Relaxed point defects in TbPtP (P-6m2)

Each is one defect in a periodic cell, named by the atoms that it adds and removes. Nearby atoms may have rearranged, and its site needn't be the most stable one. Unless it was free, the lattice is the bulk crystal's, which may come from another functional.

One interstitial H atom (HP3Pt3Tb3), relaxed in r2SCAN with the lattice free:
10
Lattice="-2.0583 -3.5651 -7.8979 0 0 -11.8469 4.1166 0 15.7958" pbc="T T T"
Tb -1.988 -3.453 -11.901
P -0.007 -2.299 -9.927
Tb 0.002 -0.006 -7.952
P 0.011 -2.299 -5.978
Tb 1.991 -3.453 -4.003
P 0.002 -2.314 -2.029
Pt 2.06 -1.116 -1.919
H 2.06 -1.116 -0.054
Pt 2.06 -1.116 1.811
Pt 2.06 -1.116 5.869
